Relaxed structures: Fm-3m TiN(100) on P4/nmm AcOCl(001)

2 cells of TiN(100) on 1 of AcOCl(001), with [010] along [100]; the film is strained by +0.1% and +0.1% in the plane and +0.2% along its normal. The learned potential PET-MAD placed the film on the substrate, for up to three pairs of terminations. DFT then relaxed up to 6 Å on each side of the interface, with the rest of the substrate held and the rest of the film rigid, and the same atoms of each slab alone.

The interface (6 Ac, 6 Cl, 12 N, 6 O and 12 Ti atoms), relaxed in r2SCAN+rVV10:
42
Lattice="4.2392 0 0 0 4.2392 0 0 0 46.08" pbc="T T F"
Cl 2.109 0.007 6.859
Ac 0.002 2.123 8.221
O 0.006 0.002 9.473
O 2.122 2.123 9.473
Ac 2.118 0.003 10.735
Cl 0 2.12 12.04
Cl 2.12 0 13.909
Ac 0 2.12 15.25
O 0 0 16.518
O 2.12 2.12 16.518
Ac 2.12 0 17.787
Cl 0 2.12 19.128
Cl 2.12 0 20.997
Ac 0 2.12 22.329
O 4.238 0 23.594
O 2.119 2.12 23.594
Ac 2.119 0 24.859
Cl 0 2.12 26.149
N 0 0 28.754
Ti 0 2.12 28.839
N 2.119 2.12 28.754
Ti 2.119 0.001 28.92
Ti 0 0.001 30.928
N 2.119 0.001 30.864
N 0 2.12 30.867
Ti 2.12 2.12 30.928
N 0 0.001 33.035
Ti 2.12 0 32.985
Ti 0 2.12 32.976
N 2.119 2.12 33.035
N 2.12 0 35.102
Ti 4.238 0.001 35.132
N 0.001 2.12 35.102
Ti 2.119 2.12 35.132
N 2.12 2.118 37.231
Ti 4.238 2.118 37.211
N 0.001 4.238 37.231
Ti 2.119 4.238 37.211
Ti 2.121 2.117 39.21
Ti 0.001 4.237 39.21
N 2.122 0 39.391
N 0.002 2.12 39.391

The slab of P4/nmm AcOCl(001) alone (6 Ac, 6 Cl and 6 O atoms), relaxed in r2SCAN+rVV10:
18
Lattice="4.2392 0 0 0 4.2392 0 0 0 33.6" pbc="T T F"
Cl 2.109 0.007 7.147
Ac 0.002 2.123 8.508
O 0.006 0.002 9.761
O 2.122 2.123 9.761
Ac 2.118 0.003 11.022
Cl 0 2.12 12.327
Cl 2.12 0 14.197
Ac 0 2.12 15.537
O 0 0 16.806
O 2.12 2.12 16.806
Ac 2.12 0 18.074
Cl 0 2.12 19.415
Cl 2.12 0 21.285
Ac 0.001 2.12 22.622
O 0.003 0 23.881
O 2.122 2.119 23.882
Ac 2.122 0 25.15
Cl 0.001 2.118 26.533

The strained slab of Fm-3m TiN(100) alone (12 N and 12 Ti atoms), relaxed in r2SCAN+rVV10:
24
Lattice="4.2392 0 0 0 4.2392 0 0 0 24" pbc="T T F"
N 4.23 0.005 6.677
N 2.111 2.125 6.677
Ti 2.111 0.005 6.84
Ti 4.23 2.125 6.84
N 2.111 0.005 8.813
N 4.23 2.125 8.813
Ti 4.23 0.005 8.871
Ti 2.111 2.125 8.871
Ti 2.111 0.005 10.924
Ti 4.23 2.125 10.924
N 4.23 0.006 10.975
N 2.111 2.125 10.975
N 2.112 0.005 13.043
N 4.231 2.124 13.043
Ti 4.229 0.005 13.073
Ti 2.11 2.125 13.073
Ti 2.11 0.003 15.152
N 4.231 0.003 15.172
N 2.111 2.123 15.172
Ti 4.23 2.123 15.152
Ti 4.232 0.003 17.152
Ti 2.112 2.122 17.152
N 2.113 0.005 17.332
N 4.233 2.125 17.332
